Relaxed structures: R-3m Sb(0001) on P212121 BaSiO3(001)

8 cells of Sb(0001) on 5 of BaSiO3(001), with [10-10] along [110]; the film is strained by +2.1% and −3.9% in the plane and +1.3% along its normal. The learned potential PET-MAD placed the film on the substrate, for up to three pairs of terminations. DFT then relaxed up to 6 Å on each side of the interface, with the rest of the substrate held and the rest of the film rigid, and the same atoms of each slab alone.

The interface (Ba30O90Sb64Si30), relaxed in r2SCAN+rVV10:
214
Lattice="4.5694 5.5765 0 -13.7083 11.153 0 0 0 46.08" pbc="T T F"
O -1.097 2.272 6.819
O -5.666 7.848 6.819
O -1.097 7.848 6.819
O -10.235 13.425 6.819
O -5.666 13.425 6.819
Ba -3.311 3.793 7.11
Ba 1.258 3.793 7.11
Ba -7.881 9.37 7.11
Ba -3.311 9.37 7.11
Ba -7.881 14.946 7.11
O -5.672 5.154 7.606
O -1.102 5.154 7.606
O 3.467 5.154 7.606
O -10.241 10.731 7.606
O -5.672 10.731 7.606
Si -0.798 1.128 7.876
Si -5.368 6.704 7.876
Si -0.798 6.704 7.876
Si -9.937 12.281 7.876
Si -5.368 12.281 7.876
O 0.84 1.173 8.257
O -3.729 6.75 8.257
O 0.84 6.75 8.257
O -8.299 12.326 8.257
O -3.729 12.326 8.257
O -1.443 1.515 9.385
O -6.013 7.092 9.385
O -1.443 7.092 9.385
O -10.582 12.668 9.385
O -6.013 12.668 9.385
Si -7.636 7.233 9.704
Si -3.067 7.233 9.704
Si 1.502 7.233 9.704
Si -12.206 12.809 9.704
Si -7.636 12.809 9.704
O -3.364 3.227 9.893
O 1.205 3.227 9.893
O -7.934 8.804 9.893
O -3.364 8.803 9.893
O -7.934 14.38 9.893
Ba -1.025 4.535 10.56
Ba 3.545 4.535 10.56
Ba -10.164 10.111 10.56
Ba -5.594 10.111 10.56
Ba -1.025 10.111 10.56
O -3.41 6.241 10.909
O 1.159 6.241 10.909
O -12.549 11.817 10.909
O -7.98 11.817 10.909
O -3.41 11.817 10.909
O -1.158 3.43 12.943
O -10.297 9.006 12.943
O -5.727 9.006 12.943
O -1.158 9.006 12.943
O -10.297 14.583 12.943
Ba 1.054 1.756 13.266
Ba -8.085 7.333 13.266
Ba -3.515 7.333 13.266
Ba 1.054 7.333 13.266
Ba -8.085 12.909 13.266
O -5.74 6.024 13.854
O -1.171 6.024 13.854
O 3.398 6.024 13.854
O -10.31 11.601 13.854
O -5.74 11.601 13.854
Si -1.471 4.471 14.117
Si 3.098 4.471 14.117
Si -10.61 10.048 14.117
Si -6.041 10.048 14.117
Si -1.471 10.048 14.117
O -3.093 4.358 14.486
O 1.476 4.358 14.486
O -7.663 9.934 14.486
O -3.093 9.934 14.486
O -7.663 15.511 14.486
O -0.809 4.007 15.575
O -9.948 9.584 15.575
O -5.378 9.584 15.575
O -0.809 9.584 15.575
O -9.948 15.16 15.575
Si -3.756 3.893 15.944
Si 0.814 3.893 15.944
Si -8.325 9.47 15.944
Si -3.756 9.47 15.944
Si -8.325 15.046 15.944
O 1.114 2.341 16.207
O -8.025 7.917 16.207
O -3.456 7.917 16.207
O 1.114 7.917 16.207
O -8.025 13.494 16.207
Ba -1.231 1.032 16.795
Ba -5.8 6.609 16.795
Ba -1.231 6.609 16.795
Ba -10.369 12.185 16.795
Ba -5.8 12.185 16.795
O -3.443 4.935 17.118
O 1.127 4.935 17.118
O -12.581 10.512 17.118
O -8.012 10.512 17.118
O -3.443 10.512 17.118
O -10.235 13.322 19.132
O -5.661 13.316 19.138
O -1.118 2.115 19.156
O -5.663 7.688 19.169
O -1.113 7.682 19.167
Ba -3.311 3.802 19.493
Ba 1.269 3.828 19.496
Ba -7.885 9.379 19.47
Ba -3.31 9.371 19.485
Ba -7.875 14.981 19.489
O -5.657 5.103 20.143
O -10.22 10.74 20.09
O -5.663 10.72 20.064
O -1.077 5.105 20.151
O 3.5 5.128 20.18
Si -9.908 12.301 20.319
Si -5.348 12.277 20.314
Si -0.777 1.123 20.363
Si -5.348 6.666 20.359
Si -0.777 6.671 20.36
O 0.848 1.274 20.68
O -8.293 6.795 20.658
O -3.725 6.777 20.704
O 0.849 6.796 20.687
O -8.288 12.414 20.662
O -1.437 1.61 21.812
O -6.019 7.138 21.808
O -1.44 7.138 21.815
O -6.009 12.741 21.769
O -10.57 12.781 21.77
Si -7.663 7.221 22.16
Si -3.076 7.224 22.189
Si 1.492 7.253 22.174
Si -12.199 12.832 22.171
Si -7.64 12.822 22.164
O -3.386 3.241 22.357
O 1.199 3.229 22.439
O -7.952 8.786 22.365
O -3.368 8.789 22.387
O -7.939 14.381 22.401
Ba -5.609 10.104 22.84
Ba -1.034 4.539 22.949
Ba -10.152 10.143 22.869
Ba -1.028 10.108 22.947
Ba 3.543 4.542 22.951
O -12.479 11.697 23.248
O -7.951 11.704 23.248
O -3.387 6.141 23.313
O 1.187 6.168 23.291
O -3.422 11.693 23.252
Sb -2.571 7.732 26.101
Sb -9.406 13.311 26.144
Sb 0.264 0.803 26.168
Sb -3.12 3.542 26.207
Sb 0.859 4.915 26.236
Sb -6.573 6.373 26.184
Sb -9.971 9.091 26.324
Sb -6.001 10.534 26.359
Sb 3.327 4.437 27.735
Sb -4.104 5.856 27.685
Sb -0.141 7.234 27.693
Sb -3.49 10.009 27.736
Sb -10.995 11.454 27.698
Sb -0.701 3.046 27.796
Sb -7.526 8.604 27.827
Sb -7.032 12.831 27.789
Sb 1.719 2.537 30.065
Sb -1.701 5.314 30.06
Sb 2.291 6.71 30.063
Sb -5.119 8.107 30.07
Sb -1.125 9.502 30.065
Sb -8.562 10.89 30.072
Sb -4.559 12.281 30.07
Sb -7.994 15.084 30.068
Sb 0.164 0.629 31.584
Sb -3.263 3.417 31.584
Sb 0.735 4.812 31.584
Sb -6.69 6.206 31.584
Sb -2.692 7.6 31.584
Sb -10.117 8.994 31.584
Sb -6.119 10.388 31.584
Sb -9.546 13.176 31.584
Sb -0.768 2.974 33.877
Sb 3.23 4.368 33.877
Sb -4.195 5.762 33.877
Sb -0.197 7.156 33.877
Sb -7.622 8.55 33.877
Sb -3.624 9.944 33.877
Sb -11.05 11.339 33.877
Sb -7.051 12.733 33.877
Sb 1.673 2.473 35.386
Sb -1.754 5.261 35.386
Sb 2.244 6.655 35.386
Sb -5.181 8.049 35.386
Sb -1.183 9.443 35.386
Sb -8.608 10.838 35.386
Sb -4.61 12.232 35.386
Sb -8.037 15.02 35.386
Sb 0.091 0.552 37.751
Sb -3.336 3.34 37.751
Sb 0.662 4.734 37.751
Sb -6.763 6.129 37.751
Sb -2.765 7.523 37.751
Sb -10.19 8.917 37.751
Sb -6.192 10.311 37.751
Sb -9.619 13.099 37.751
Sb -0.888 2.845 39.271
Sb 3.11 4.239 39.271
Sb -4.315 5.633 39.271
Sb -0.317 7.027 39.271
Sb -7.742 8.421 39.271
Sb -3.744 9.815 39.271
Sb -11.169 11.209 39.271
Sb -7.171 12.603 39.271

The strained slab of R-3m Sb(0001) alone (Sb64), relaxed in r2SCAN+rVV10:
64
Lattice="4.5694 5.5765 0 -13.7083 11.153 0 0 0 26.88" pbc="T T F"
Sb 0.291 0.764 6.905
Sb -3.136 3.553 6.905
Sb 0.861 4.947 6.904
Sb -6.564 6.341 6.905
Sb -2.565 7.735 6.904
Sb -9.991 9.129 6.905
Sb -5.992 10.523 6.904
Sb -9.419 13.312 6.904
Sb -0.69 3.054 8.435
Sb 3.307 4.448 8.435
Sb -4.117 5.844 8.435
Sb -0.119 7.237 8.435
Sb -7.544 8.632 8.435
Sb -3.546 10.025 8.435
Sb -10.97 11.421 8.435
Sb -6.973 12.813 8.435
Sb 1.728 2.532 10.776
Sb -1.699 5.321 10.776
Sb 2.3 6.715 10.776
Sb -5.126 8.109 10.776
Sb -1.128 9.503 10.776
Sb -8.553 10.897 10.776
Sb -4.555 12.291 10.776
Sb -7.982 15.08 10.775
Sb 0.169 0.632 12.294
Sb -3.258 3.421 12.294
Sb 0.74 4.815 12.294
Sb -6.685 6.209 12.294
Sb -2.687 7.603 12.294
Sb -10.112 8.997 12.294
Sb -6.114 10.391 12.294
Sb -9.541 13.18 12.294
Sb -0.764 2.977 14.587
Sb 3.235 4.371 14.587
Sb -4.191 5.765 14.587
Sb -0.193 7.159 14.587
Sb -7.618 8.553 14.587
Sb -3.62 9.948 14.587
Sb -11.045 11.342 14.587
Sb -7.047 12.736 14.587
Sb 1.677 2.476 16.096
Sb -1.75 5.264 16.096
Sb 2.248 6.658 16.096
Sb -5.177 8.052 16.096
Sb -1.178 9.447 16.096
Sb -8.604 10.841 16.096
Sb -4.606 12.235 16.096
Sb -8.033 15.023 16.096
Sb 0.095 0.555 18.461
Sb -3.332 3.343 18.461
Sb 0.667 4.738 18.461
Sb -6.759 6.132 18.461
Sb -2.76 7.526 18.461
Sb -10.186 8.92 18.461
Sb -6.188 10.314 18.461
Sb -9.615 13.102 18.461
Sb -0.884 2.848 19.98
Sb 3.115 4.242 19.98
Sb -4.311 5.636 19.98
Sb -0.312 7.03 19.98
Sb -7.738 8.424 19.98
Sb -3.74 9.818 19.98
Sb -11.165 11.212 19.98
Sb -7.167 12.607 19.98
